Relaxed structures from a DFT study of the reaction N-H* + Hf(NEtMe)4 → N-Hf(NEtMe)3* + HNEtMe (first ligand exchange) on AlN(10-10), with one NH2 on each top Al and one H on each top N

They can include metastable forms and reference structures, such as a clean host or a free molecule. Learned potentials proposed many of the starting structures, and made any amorphous part.

A slab (Al48C9H59HfN63), relaxed in r2SCAN+rVV10 with the first 72 atoms held:
180
Lattice="10.556 0 0 -4.6852 8.7729 0 0 0 35" pbc="T T F"
H 1.182 0.505 6
H 3.919 1.971 6
H 6.657 3.428 6
H -1.161 4.895 6
H 1.577 6.352 6
H 4.315 7.818 6
H 2.739 0.37 6.476
H 5.476 1.83 6.475
H 8.215 3.294 6.476
H 0.396 4.754 6.475
H 3.135 6.218 6.476
H 5.872 7.679 6.476
N 1.778 0.233 6.77
N 4.515 1.695 6.77
N 7.253 3.156 6.771
N -0.566 4.62 6.77
N 2.173 6.081 6.771
N 4.91 7.544 6.77
H 8.093 1.277 7.665
H 0.274 2.738 7.665
H 3.012 4.201 7.665
H 5.75 5.662 7.665
H -2.068 7.125 7.665
H 0.67 8.586 7.665
Al 1.391 0.721 8.49
Al 4.128 2.183 8.49
Al 6.866 3.645 8.49
Al -0.952 5.107 8.49
Al 1.786 6.569 8.49
Al 4.524 8.031 8.49
N 8.298 0.921 8.607
N 0.48 2.384 8.607
N 3.218 3.846 8.607
N 5.956 5.308 8.607
N -1.863 6.77 8.607
N 0.875 8.232 8.607
N 3.023 0.95 9.423
N 5.761 2.412 9.423
N -2.057 3.875 9.423
N 0.681 5.337 9.423
N 3.418 6.799 9.423
N -4.4 8.261 9.423
Al 6.633 0.752 9.457
Al 9.371 2.214 9.457
Al 1.553 3.676 9.457
Al 4.29 5.138 9.457
Al 7.028 6.6 9.457
Al -0.79 8.062 9.457
Al 0.003 0.001 11.213
N 6.924 0.212 11.232
Al 2.741 1.463 11.213
N -0.894 1.674 11.232
Al 5.479 2.925 11.213
N 1.843 3.136 11.232
Al -2.339 4.387 11.213
N 4.581 4.598 11.232
Al 0.398 5.849 11.213
N -3.237 6.06 11.232
Al 3.136 7.311 11.213
N -0.499 7.522 11.232
Al 5.278 0.001 12.131
N 1.648 0.213 12.116
Al 8.016 1.463 12.131
N 4.386 1.676 12.116
Al 0.198 2.925 12.131
N 7.124 3.138 12.116
Al 2.936 4.387 12.131
N -0.694 4.6 12.116
Al 5.673 5.849 12.131
N 2.043 6.062 12.116
Al -2.145 7.311 12.131
N 4.781 7.524 12.116
Al 1.368 0.731 13.903
N 8.296 0.943 13.917
Al 4.108 2.193 13.904
N 0.475 2.408 13.919
Al 6.849 3.659 13.904
N 3.212 3.867 13.919
Al -0.972 5.119 13.911
N 5.955 5.333 13.919
Al 1.762 6.581 13.906
N -1.865 6.791 13.924
Al 4.504 8.041 13.907
N 0.867 8.252 13.918
Al 6.648 0.731 14.812
N 3.016 0.938 14.798
Al -1.172 2.193 14.824
N 5.758 2.406 14.794
Al 1.566 3.658 14.819
N -2.064 3.87 14.812
Al 4.307 5.119 14.816
N 0.673 5.335 14.822
Al -3.509 6.579 14.829
N 3.406 6.788 14.799
Al -0.773 8.038 14.828
N -4.404 8.253 14.801
Al 10.541 0.023 16.577
N 6.912 0.205 16.593
Al 2.718 1.486 16.565
N -0.895 1.681 16.608
Al 5.477 2.952 16.567
N 1.841 3.144 16.606
Al 8.194 4.397 16.592
N 4.594 4.603 16.598
Al 0.392 5.872 16.603
N -3.224 6.061 16.624
Al 3.123 7.33 16.575
N -0.491 7.525 16.634
N 1.655 0.197 17.429
N 4.387 1.672 17.389
N 7.136 3.096 17.439
N -0.692 4.582 17.444
N 4.791 7.495 17.396
Al 5.291 0.017 17.522
Al 0.213 2.898 17.538
Al 2.969 4.353 17.533
Al 5.683 5.839 17.545
N 2.061 6.037 17.46
Al 8.025 1.407 17.56
Al -2.136 7.305 17.561
H 4.145 2.029 18.323
H 4.555 7.899 18.319
H 1.429 0.579 18.359
H 6.915 3.454 18.38
H -0.825 4.839 18.422
H 1.979 6.346 18.435
N 8.313 0.76 19.221
N 3.352 3.768 19.226
N 0.569 2.429 19.259
N 5.995 5.319 19.27
N -1.88 7.036 19.351
N 0.826 8.574 19.374
H 9.232 1.057 19.547
H 4.322 3.871 19.506
H 1.507 2.591 19.609
H 6.844 5.715 19.66
H 0.086 7.929 19.668
H 5.184 0.686 19.772
H -1.558 6.219 19.85
H -0.076 2.492 20.035
H 2.803 4.12 20
H 5.267 5.47 19.959
H 0.718 6.081 20.044
H -2.416 7.591 20.008
H 5.464 7.724 20.579
Hf 2.687 8.746 20.91
C 1.151 5.901 21.032
H 1.341 4.818 21.098
H 0.562 0.287 21.193
H 7.69 2.768 21.239
N 2.366 6.67 21.244
H 6.058 3.426 21.395
C 5.67 8.317 21.477
C 6.782 2.731 21.849
H 0.352 6.103 21.764
H -0.522 8.319 21.815
N 6.261 1.374 21.919
H 3.342 4.907 21.874
N 9.138 0.138 21.99
H 4.281 2.017 22.193
C 3.23 5.96 22.19
H 4.229 6.398 22.166
H 6.137 7.637 22.212
H -0.711 2.775 22.495
C 5.022 1.347 22.668
H 0.709 1.781 22.849
H 7.034 3.122 22.847
C -0.253 8.727 22.793
C -0.297 2.036 23.187
C 9.35 0.806 23.262
H 0.459 8.041 23.26
H -1.158 8.747 23.403
C 2.73 5.974 23.632
H 8.376 1.107 23.657
H 5.188 1.763 23.676
H 1.727 5.548 23.713
H 9.781 0.097 23.991
H 2.699 7 24.008
H -0.203 2.507 24.168
H 3.39 5.391 24.279

A slab (Al48C9H59HfN63), relaxed in r2SCAN+rVV10 with the first 72 atoms held:
180
Lattice="10.556 0 0 -4.6852 8.7729 0 0 0 35" pbc="T T F"
H 1.182 0.505 6
H 3.919 1.971 6
H 6.657 3.428 6
H -1.161 4.895 6
H 1.577 6.352 6
H 4.315 7.818 6
H 2.739 0.37 6.476
H 5.476 1.83 6.475
H 8.215 3.294 6.476
H 0.396 4.754 6.475
H 3.135 6.218 6.476
H 5.872 7.679 6.476
N 1.778 0.233 6.77
N 4.515 1.695 6.77
N 7.253 3.156 6.771
N -0.566 4.62 6.77
N 2.173 6.081 6.771
N 4.91 7.544 6.77
H 8.093 1.277 7.665
H 0.274 2.738 7.665
H 3.012 4.201 7.665
H 5.75 5.662 7.665
H -2.068 7.125 7.665
H 0.67 8.586 7.665
Al 1.391 0.721 8.49
Al 4.128 2.183 8.49
Al 6.866 3.645 8.49
Al -0.952 5.107 8.49
Al 1.786 6.569 8.49
Al 4.524 8.031 8.49
N 8.298 0.921 8.607
N 0.48 2.384 8.607
N 3.218 3.846 8.607
N 5.956 5.308 8.607
N -1.863 6.77 8.607
N 0.875 8.232 8.607
N 3.023 0.95 9.423
N 5.761 2.412 9.423
N -2.057 3.875 9.423
N 0.681 5.337 9.423
N 3.418 6.799 9.423
N -4.4 8.261 9.423
Al 6.633 0.752 9.457
Al 9.371 2.214 9.457
Al 1.553 3.676 9.457
Al 4.29 5.138 9.457
Al 7.028 6.6 9.457
Al -0.79 8.062 9.457
Al 0.003 0.001 11.213
N 6.924 0.212 11.232
Al 2.741 1.463 11.213
N -0.894 1.674 11.232
Al 5.479 2.925 11.213
N 1.843 3.136 11.232
Al -2.339 4.387 11.213
N 4.581 4.598 11.232
Al 0.398 5.849 11.213
N -3.237 6.06 11.232
Al 3.136 7.311 11.213
N -0.499 7.522 11.232
Al 5.278 0.001 12.131
N 1.648 0.213 12.116
Al 8.016 1.463 12.131
N 4.386 1.676 12.116
Al 0.198 2.925 12.131
N 7.124 3.138 12.116
Al 2.936 4.387 12.131
N -0.694 4.6 12.116
Al 5.673 5.849 12.131
N 2.043 6.062 12.116
Al -2.145 7.311 12.131
N 4.781 7.524 12.116
Al 1.367 0.731 13.902
N 8.295 0.942 13.917
Al 4.109 2.193 13.905
N 0.474 2.408 13.918
Al 6.848 3.66 13.903
N 3.214 3.867 13.918
Al -0.972 5.119 13.911
N 5.954 5.333 13.92
Al 1.763 6.582 13.906
N -1.865 6.791 13.923
Al 4.503 8.04 13.908
N 0.869 8.253 13.918
Al 6.65 0.731 14.814
N 3.015 0.937 14.796
Al 9.382 2.193 14.823
N 5.759 2.407 14.795
Al 1.567 3.658 14.816
N -2.064 3.87 14.812
Al 4.307 5.119 14.819
N 0.674 5.335 14.82
Al -3.51 6.579 14.828
N 3.405 6.788 14.804
Al -0.773 8.038 14.825
N -4.404 8.254 14.803
Al 10.54 0.024 16.578
N 6.917 0.206 16.596
Al 2.722 1.485 16.564
N -0.897 1.681 16.607
Al 5.477 2.953 16.568
N 1.843 3.142 16.601
Al 8.191 4.398 16.592
N 4.591 4.605 16.603
Al 0.392 5.874 16.599
N -3.227 6.062 16.622
Al 3.123 7.33 16.583
N -0.49 7.526 16.629
N 1.657 0.196 17.432
N 4.39 1.669 17.383
N 7.136 3.097 17.444
N -0.693 4.584 17.434
N 4.79 7.499 17.4
Al 5.292 0.019 17.516
Al 0.213 2.904 17.523
Al 2.967 4.349 17.537
Al 5.683 5.844 17.546
N 2.057 6.036 17.469
Al 8.028 1.408 17.571
Al -2.133 7.301 17.556
H 4.147 2.043 18.313
H 4.564 7.893 18.33
H 1.432 0.57 18.363
H 6.913 3.453 18.384
H -0.815 4.837 18.415
H 1.954 6.342 18.443
N 8.314 0.773 19.243
N 0.535 2.455 19.25
N 3.362 3.728 19.212
N 5.986 5.339 19.274
N -1.859 7.007 19.341
N 0.821 8.555 19.363
H 4.312 3.893 19.531
H 9.23 1.087 19.565
H 1.469 2.526 19.63
H 0.131 7.843 19.621
H 6.849 5.711 19.656
H 5.096 0.624 19.778
H -1.52 6.178 19.806
H -0.121 2.559 20.011
H 2.757 3.945 19.992
H 5.27 5.523 19.967
H -2.407 7.523 20.019
H 1.241 5.199 20.474
H 0.003 0.015 20.614
Hf 7.322 0.03 20.916
H 0.343 6.61 21.015
H 7.638 2.837 21.207
C 1.174 5.956 21.285
N 2.388 6.752 21.374
H 6.052 3.553 21.51
H 3.568 4.98 21.523
C 10.462 0.028 21.706
H 1.822 1.048 21.813
H 4.421 6.495 21.845
H -0.673 8.486 21.831
N 6.181 1.464 21.871
C 6.766 2.796 21.868
N 9.066 0.192 22.043
C 3.47 5.98 21.973
H 0.425 2.101 22.089
H 6.15 7.816 22.059
C 0.833 1.105 22.274
H 4.251 2.153 22.339
H -0.212 4.752 22.427
C 0.77 5.214 22.561
C 5.005 1.433 22.71
C 4.385 0.051 22.803
H 1.473 4.419 22.815
H 7.096 3.098 22.875
H 3.335 5.818 23.051
H 0.435 8.096 23.153
H 0.966 0.998 23.352
H 0.712 5.896 23.411
H 3.543 0.047 23.496
C 8.855 0.16 23.481
H 7.786 0.137 23.713
H 5.261 1.778 23.728
H 4.624 8.037 23.938
H 9.273 1.036 23.995

A slab (Al48C9H59HfN63), relaxed in r2SCAN+rVV10 with the first 72 atoms held:
180
Lattice="10.556 0 0 -4.6852 8.7729 0 0 0 35" pbc="T T F"
H 1.182 0.505 6
H 3.919 1.971 6
H 6.657 3.428 6
H -1.161 4.895 6
H 1.577 6.352 6
H 4.315 7.818 6
H 2.739 0.37 6.476
H 5.476 1.83 6.475
H 8.215 3.294 6.476
H 0.396 4.754 6.476
H 3.135 6.218 6.476
H 5.872 7.679 6.476
N 1.778 0.233 6.77
N 4.515 1.695 6.77
N 7.253 3.156 6.771
N -0.566 4.62 6.77
N 2.173 6.081 6.771
N 4.91 7.544 6.77
H 8.093 1.277 7.665
H 0.274 2.738 7.665
H 3.012 4.201 7.665
H 5.75 5.662 7.665
H -2.068 7.125 7.665
H 0.67 8.586 7.665
Al 1.391 0.721 8.49
Al 4.128 2.183 8.49
Al 6.866 3.645 8.49
Al -0.952 5.107 8.49
Al 1.786 6.569 8.49
Al 4.524 8.031 8.49
N 8.298 0.921 8.607
N 0.48 2.384 8.607
N 3.218 3.846 8.607
N 5.956 5.308 8.607
N -1.863 6.77 8.607
N 0.875 8.232 8.607
N 3.023 0.95 9.423
N 5.761 2.412 9.423
N -2.057 3.875 9.423
N 0.681 5.337 9.423
N 3.418 6.799 9.423
N -4.4 8.261 9.423
Al 6.633 0.752 9.457
Al 9.371 2.214 9.457
Al 1.553 3.676 9.457
Al 4.29 5.138 9.457
Al 7.028 6.6 9.457
Al -0.79 8.062 9.457
Al 0.003 0.001 11.213
N 6.924 0.212 11.232
Al 2.741 1.463 11.213
N -0.894 1.674 11.232
Al 5.479 2.925 11.213
N 1.843 3.136 11.232
Al -2.339 4.387 11.213
N 4.581 4.598 11.232
Al 0.398 5.849 11.213
N -3.237 6.06 11.232
Al 3.136 7.311 11.213
N -0.499 7.522 11.232
Al 5.278 0.001 12.131
N 1.648 0.213 12.116
Al 8.016 1.463 12.131
N 4.386 1.676 12.116
Al 0.198 2.925 12.131
N 7.124 3.138 12.116
Al 2.936 4.387 12.131
N -0.694 4.6 12.116
Al 5.673 5.849 12.131
N 2.043 6.062 12.116
Al -2.145 7.311 12.131
N 4.781 7.524 12.116
Al 1.369 0.732 13.904
N 8.295 0.943 13.917
Al 4.107 2.193 13.906
N 0.476 2.408 13.917
Al 6.846 3.658 13.904
N 3.212 3.867 13.918
Al -0.973 5.119 13.91
N 5.953 5.332 13.918
Al 1.762 6.581 13.905
N -1.863 6.793 13.923
Al 4.503 8.042 13.905
N 0.868 8.254 13.92
Al 6.651 0.732 14.815
N 3.017 0.94 14.806
Al -1.171 2.196 14.821
N 5.756 2.405 14.799
Al 1.566 3.657 14.82
N -2.066 3.869 14.806
Al 4.307 5.117 14.816
N 0.673 5.335 14.819
Al -3.511 6.58 14.824
N 3.406 6.788 14.8
Al -0.772 8.04 14.829
N -4.405 8.255 14.798
Al 10.537 0.027 16.573
N 6.922 0.209 16.6
Al 2.72 1.485 16.577
N -0.89 1.688 16.603
Al 5.474 2.949 16.574
N 1.843 3.141 16.607
Al 8.197 4.4 16.587
N 4.592 4.601 16.599
Al 0.384 5.868 16.599
N -3.228 6.063 16.611
Al 3.125 7.331 16.573
N -0.487 7.531 16.638
N 1.649 0.194 17.424
N 4.39 1.667 17.418
N 7.137 3.097 17.438
N -0.695 4.582 17.437
N 4.789 7.495 17.396
Al 5.3 0.023 17.521
Al 0.212 2.913 17.545
Al 2.967 4.351 17.53
Al 5.687 5.843 17.534
N 2.058 6.037 17.45
Al 8.041 1.415 17.561
Al -2.136 7.3 17.552
H 4.567 7.897 18.324
H 1.436 0.544 18.367
H 4.17 2.049 18.35
H 6.908 3.439 18.38
H -0.904 4.903 18.389
H 1.987 6.3 18.436
N 8.403 0.796 19.225
N 3.335 3.808 19.233
N 0.551 2.457 19.271
N 6.004 5.349 19.255
N -1.862 6.821 19.293
N 0.896 8.55 19.364
H 9.345 1.091 19.487
H 1.499 2.491 19.622
H 4.272 4.011 19.57
H 6.953 5.428 19.599
H 0.936 7.568 19.623
H -0.957 6.881 19.733
H 4.751 0.132 19.84
H -0.079 2.622 20.045
H 2.693 4.014 19.986
H 5.382 5.615 20.006
H -2.548 7.05 20.001
H 7.917 3.468 20.372
H 5.923 8.667 20.594
Hf 7.385 0.264 20.933
H 0.888 5.437 21.186
H 0.186 7.044 21.386
C 7.908 3.613 21.456
N 2.275 7.017 21.469
H 5.773 3.791 21.633
H 4.315 6.509 21.56
H -2.477 4.673 21.659
H 3.217 5.122 21.659
C 0.992 6.392 21.744
C 5.82 8.759 21.679
N 6.29 1.766 21.809
H 4.171 1.952 21.841
H 8.737 3.039 21.874
N 9.144 0.296 22.04
H 0.676 0.748 22.003
C 6.581 3.165 22.048
C 3.356 6.175 21.957
H 6.151 7.801 22.126
H 4.794 0.335 22.227
C 4.992 1.408 22.343
H 6.587 3.363 23.135
H 3.451 6.178 23.052
C 0.706 6.108 23.219
H -0.31 5.725 23.343
H 4.914 1.623 23.42
C 8.948 0.272 23.485
H 1.391 5.364 23.627
H 7.871 0.227 23.697
H 0.808 7.023 23.809
H 9.043 2.393 23.934
H 4.692 8.118 23.901
H 0.049 1.572 24.044
C 9.536 1.467 24.235
H 9.403 1.346 25.312

A slab (Al48C9H59HfN63), relaxed in r2SCAN+rVV10 with the first 72 atoms held:
180
Lattice="10.556 0 0 -4.6852 8.7729 0 0 0 35" pbc="T T F"
H 1.182 0.505 6
H 3.92 1.971 6
H 6.657 3.428 6
H -1.161 4.895 6
H 1.577 6.352 6
H 4.315 7.818 6
H 2.739 0.37 6.476
H 5.476 1.83 6.475
H 8.215 3.294 6.476
H 0.396 4.754 6.476
H 3.135 6.218 6.476
H 5.872 7.679 6.476
N 1.778 0.233 6.77
N 4.515 1.695 6.77
N 7.253 3.156 6.77
N -0.566 4.62 6.77
N 2.173 6.081 6.771
N 4.91 7.544 6.77
H 8.093 1.277 7.665
H 0.274 2.738 7.665
H 3.012 4.201 7.665
H 5.75 5.662 7.665
H -2.068 7.125 7.665
H 0.67 8.586 7.665
Al 1.391 0.721 8.49
Al 4.128 2.183 8.49
Al 6.866 3.645 8.49
Al -0.952 5.107 8.49
Al 1.786 6.569 8.49
Al 4.524 8.031 8.49
N 8.298 0.921 8.608
N 0.48 2.384 8.607
N 3.218 3.846 8.607
N 5.956 5.308 8.607
N -1.863 6.77 8.607
N 0.875 8.232 8.607
N 3.023 0.95 9.423
N 5.761 2.412 9.423
N -2.057 3.875 9.423
N 0.681 5.337 9.423
N 3.418 6.799 9.423
N -4.4 8.261 9.423
Al 6.633 0.752 9.457
Al 9.371 2.214 9.457
Al 1.553 3.676 9.457
Al 4.29 5.138 9.457
Al 7.028 6.6 9.457
Al -0.79 8.062 9.457
Al 0.003 0.001 11.213
N 6.924 0.212 11.232
Al 2.741 1.463 11.213
N -0.894 1.674 11.232
Al 5.479 2.925 11.213
N 1.844 3.136 11.232
Al -2.339 4.387 11.213
N 4.581 4.598 11.232
Al 0.398 5.849 11.213
N -3.237 6.06 11.232
Al 3.136 7.311 11.213
N -0.499 7.522 11.232
Al 5.278 0.001 12.131
N 1.648 0.214 12.116
Al 8.016 1.463 12.131
N 4.386 1.676 12.116
Al 0.198 2.925 12.131
N 7.124 3.138 12.116
Al 2.936 4.387 12.131
N -0.694 4.6 12.116
Al 5.673 5.849 12.131
N 2.043 6.062 12.116
Al -2.145 7.311 12.131
N 4.781 7.524 12.116
Al 1.37 0.731 13.91
N 8.296 0.945 13.918
Al 4.105 2.192 13.905
N 0.477 2.405 13.92
Al 6.844 3.656 13.904
N 3.213 3.867 13.917
Al -0.973 5.12 13.904
N 5.953 5.332 13.919
Al 1.765 6.58 13.906
N -1.865 6.796 13.922
Al 4.503 8.044 13.906
N 0.872 8.253 13.92
Al 6.65 0.731 14.817
N 3.015 0.942 14.81
Al -1.169 2.193 14.82
N 5.752 2.402 14.797
Al 1.57 3.655 14.822
N -2.063 3.867 14.8
Al 4.305 5.117 14.818
N 0.672 5.329 14.805
Al -3.512 6.584 14.821
N 3.414 6.792 14.805
Al -0.77 8.043 14.831
N 6.144 8.257 14.815
Al 10.542 0.02 16.595
N 6.946 0.219 16.603
Al 2.733 1.481 16.589
N -0.893 1.679 16.617
Al 5.455 2.94 16.57
N 1.85 3.138 16.609
Al 8.194 4.417 16.568
N 4.58 4.598 16.602
Al 0.384 5.875 16.58
N -3.232 6.076 16.608
Al 3.119 7.327 16.581
N -0.485 7.532 16.622
N 1.651 0.194 17.442
N 4.403 1.642 17.432
N 7.122 3.124 17.406
N -0.698 4.583 17.421
N 2.048 6.035 17.422
Al 8.016 1.465 17.519
Al 0.217 2.921 17.532
Al 2.952 4.375 17.548
Al 5.692 5.813 17.536
Al -2.119 7.303 17.548
N 4.782 7.497 17.451
Al 0.648 8.752 17.577
H 6.88 3.509 18.333
H 1.459 0.538 18.39
H 4.2 1.999 18.374
H -0.9 4.901 18.375
H 1.86 6.437 18.354
H 4.608 7.753 18.427
N 6.068 5.233 19.229
N 0.54 2.459 19.266
N 3.306 3.875 19.262
N -1.837 6.829 19.288
N 1.106 8.299 19.275
N 8.269 1.18 19.357
H 9.265 1.2 19.576
H 1.501 2.539 19.585
H 4.263 3.925 19.59
H 6.994 5.5 19.556
H -0.91 6.695 19.663
H 7.901 2.015 19.818
H 0.244 8.122 19.796
H -0.047 2.791 20.02
H 2.706 4.128 20.035
H 5.418 5.452 19.974
H -2.41 7.193 20.039
H 5.66 8.544 19.977
H 0.896 5.881 20.534
H 4.137 1.402 20.603
Hf 2.351 8.602 20.924
H 6.22 7.211 20.954
C 5.636 8.144 20.996
N 4.275 7.829 21.408
H 1.546 0.474 21.538
C 0.711 5.974 21.613
C 4.118 1.522 21.689
H 5.378 3.265 21.723
H -0.388 5.941 21.75
C 0.521 0.347 21.897
H 0.053 1.333 21.897
N 6.601 1.573 21.926
H 3.222 2.088 21.944
H 0.871 3.828 21.887
H 7.788 3.338 21.961
H 4.044 0.531 22.142
N 1.23 7.253 22.058
C 5.349 2.259 22.182
H 2.385 4.701 22.184
H 4.834 5.927 22.199
H 8.654 1.824 22.318
C 1.3 4.742 22.306
C 7.707 2.351 22.454
C 4.368 6.878 22.518
H 3.385 6.647 22.917
H -4.118 8.766 22.927
H 5.248 2.436 23.267
H 4.982 7.261 23.344
H 1.084 4.739 23.375
H 7.594 2.544 23.531
C 0.909 7.498 23.451
H -0.169 7.362 23.644
H 1.172 8.523 23.723
H 1.441 6.831 24.147
